Relaxed surfaces of PtB (R-3m)

Miller indices refer to the conventional cell with roughly a = 3.1 Å, c = 17.1 Å. A slab's termination, or an adsorbate's site, needn't be the most stable one. Unless it was free, the lattice is the bulk crystal's, which may come from another functional.

A (01-12) slab (12 B and 12 Pt atoms), relaxed in r2SCAN:
24
Lattice="3.079 0 0 0 5.9427 0 0 0 28.082" pbc="T T F"
B 0 4.716 7.37
Pt 0 0.868 7.619
Pt 1.539 3.326 7.559
B 1.539 5.476 8.052
B 1.539 3.648 9.67
Pt 0 2.29 10.178
Pt 1.539 5.712 10.23
B 0 4.353 10.728
B 0 2.806 12.227
Pt 1.539 1.433 12.728
Pt 0 4.867 12.79
B 1.539 3.492 13.31
B 1.539 2.012 14.772
Pt 0 0.637 15.292
Pt 1.539 4.071 15.354
B 0 2.698 15.855
B 0 1.152 17.354
Pt 0 3.214 17.904
Pt 1.539 5.735 17.852
B 1.539 1.856 18.412
B 1.539 0.028 20.03
Pt 1.539 2.179 20.523
Pt 0 4.636 20.463
B 0 0.788 20.712

A (0001) slab (6 B and 6 Pt atoms), relaxed in r2SCAN:
12
Lattice="3.079 0 0 -1.5395 2.6665 0 0 0 28.8614" pbc="T T F"
Pt 0 0 7.189
B 1.539 0.889 8.285
B 0 0 9.32
Pt 1.539 0.889 10.425
Pt 0 1.778 12.787
B 0 0 13.937
B 0 1.778 14.924
Pt 0 0 16.075
Pt 1.539 0.889 18.436
B 0 1.778 19.541
B 1.539 0.889 20.577
Pt 0 1.778 21.672

A (10-17) slab (14 B and 14 Pt atoms), relaxed in r2SCAN:
28
Lattice="3.079 0 0 -1.5395 8.4182 0 0 0 26.6707" pbc="T T F"
Pt 0 1.922 7.332
B 0 5.621 8.39
Pt 1.539 6.918 8.619
B 1.539 2.051 8.664
B 0 0.574 8.849
Pt 1.539 4.167 9.015
Pt 1.539 0.638 10.267
B 1.539 2.714 10.624
B 0 4.093 10.559
Pt 0 6.202 10.986
Pt 0 2.627 12.093
B 1.539 6.158 12.412
B 0 4.71 12.482
Pt 1.539 8.258 12.756
Pt 1.539 4.637 13.915
B 0 8.185 14.189
B 1.539 6.737 14.259
Pt 1.539 1.849 14.578
Pt 0 6.693 15.684
B 0 1.763 16.047
B 1.539 0.384 16.111
Pt 0 3.838 16.404
Pt 0 0.309 17.656
B 1.539 3.903 17.822
B 0 2.425 18.006
Pt 1.539 5.977 18.052
B 0 7.274 18.28
Pt 1.539 2.555 19.339

A (10-11) slab (12 B and 12 Pt atoms), relaxed in r2SCAN:
24
Lattice="3.079 0 0 -1.5395 5.7398 0 0 0 28.7808" pbc="T T F"
Pt 0 1.453 7.368
B 1.539 5.09 7.505
B 1.539 0.35 8.133
Pt 0 3.985 8.309
Pt 1.539 1.775 9.805
B 0 5.375 10.046
B 0 0.742 10.828
Pt 1.539 4.372 11.086
Pt 0 2.173 12.388
B 0 0.046 12.699
B 1.539 1.169 13.447
Pt 0 4.793 13.758
Pt 1.539 2.599 15.022
B 1.539 0.482 15.333
B 0 1.606 16.082
Pt 1.539 5.219 16.393
Pt 0 3.02 17.694
B 0 0.91 17.952
B 1.539 2.016 18.735
Pt 0 5.616 18.976
Pt 1.539 3.407 20.472
B 1.539 1.302 20.648
B 0 2.301 21.275
Pt 0 0.199 21.413
